Relaxed crystal structures

AlNbO4 (Cmc21), relaxed in r2SCAN+rVV10:
{"group": "Cmc2_1", "cell": {"a": 3.752, "b": 12.023, "c": 12.461}, "sites": [["Al", "4a", 0, 0.226, 0.16], ["Al", "4a", 0, 0.066, 0.3499], ["Nb", "4a", 0, 0.929, 0.1403], ["Nb", "4a", 0, 0.7677, 0.3716], ["O", "4a", 0, 0.2122, 0.0144], ["O", "4a", 0, 0.9425, 0.9975], ["O", "4a", 0, 0.2364, 0.3299], ["O", "4a", 0, 0.7554, 0.1778], ["O", "4a", 0, 0.0779, 0.1937], ["O", "4a", 0, 0.9177, 0.3225], ["O", "4a", 0, 0.3849, 0.1553], ["O", "4a", 0, 0.6017, 0.354]]}

AlNbO4 (Cmc21), relaxed in r2SCAN:
{"group": "Cmc2_1", "cell": {"a": 3.76, "b": 12.044, "c": 12.483}, "sites": [["Al", "4a", 0, 0.2261, 0.16], ["Al", "4a", 0, 0.0662, 0.3501], ["Nb", "4a", 0, 0.9291, 0.1405], ["Nb", "4a", 0, 0.768, 0.3718], ["O", "4a", 0, 0.2123, 0.0143], ["O", "4a", 0, 0.9424, 0.9979], ["O", "4a", 0, 0.2365, 0.3303], ["O", "4a", 0, 0.7557, 0.1779], ["O", "4a", 0, 0.0779, 0.1939], ["O", "4a", 0, 0.9179, 0.3229], ["O", "4a", 0, 0.385, 0.1552], ["O", "4a", 0, 0.6022, 0.3543]]}

AlNbO4 (Cmcm), relaxed in r2SCAN+rVV10:
{"group": "Cmcm", "cell": {"a": 3.765, "b": 11.869, "c": 12.825}, "sites": [["Al", "8f", 0, 0.2219, 0.1183], ["Nb", "8f", 0, 0.0763, 0.6057], ["O", "4c", 0, 0.2074, 0.25], ["O", "4c", 0, 0.9549, 0.25], ["O", "8f", 0, 0.0802, 0.0608], ["O", "8f", 0, 0.2446, 0.5849], ["O", "8f", 0, 0.3867, 0.1053]]}

AlNbO4 (Pnnm), relaxed in r2SCAN+rVV10:
{"group": "Pnnm", "cell": {"a": 9.578, "b": 7.396, "c": 3.817}, "sites": [["Nb", "4g", 0.1421, 0.126, 0], ["Al", "4g", 0.1129, 0.6247, 0], ["O", "4g", 0.3464, 0.127, 0], ["O", "4g", 0.9177, 0.125, 0], ["O", "4g", 0.3128, 0.6227, 0], ["O", "4g", 0.9165, 0.6252, 0]]}

TiVO4 (Cmc21), relaxed in r2SCAN+rVV10:
{"group": "Cmc2_1", "cell": {"a": 3.753, "b": 11.98, "c": 12.385}, "sites": [["Ti", "4a", 0, 0.2339, 0.157], ["Ti", "4a", 0, 0.0647, 0.3505], ["V", "4a", 0, 0.9293, 0.1411], ["V", "4a", 0, 0.7682, 0.3686], ["O", "4a", 0, 0.2135, 0.0024], ["O", "4a", 0, 0.943, 0.0061], ["O", "4a", 0, 0.242, 0.3272], ["O", "4a", 0, 0.7624, 0.1725], ["O", "4a", 0, 0.0798, 0.1875], ["O", "4a", 0, 0.9186, 0.3196], ["O", "4a", 0, 0.397, 0.1576], ["O", "4a", 0, 0.6076, 0.3546]]}

ZrTiO4 (Pnnm), relaxed in r2SCAN+rVV10:
{"group": "Pnnm", "cell": {"a": 10.121, "b": 7.78, "c": 3.89}, "sites": [["Zr", "4g", 0.1355, 0.1243, 0], ["Ti", "4g", 0.1136, 0.6269, 0], ["O", "4g", 0.3491, 0.1271, 0], ["O", "4g", 0.9223, 0.1305, 0], ["O", "4g", 0.3093, 0.6226, 0], ["O", "4g", 0.919, 0.6194, 0]]}
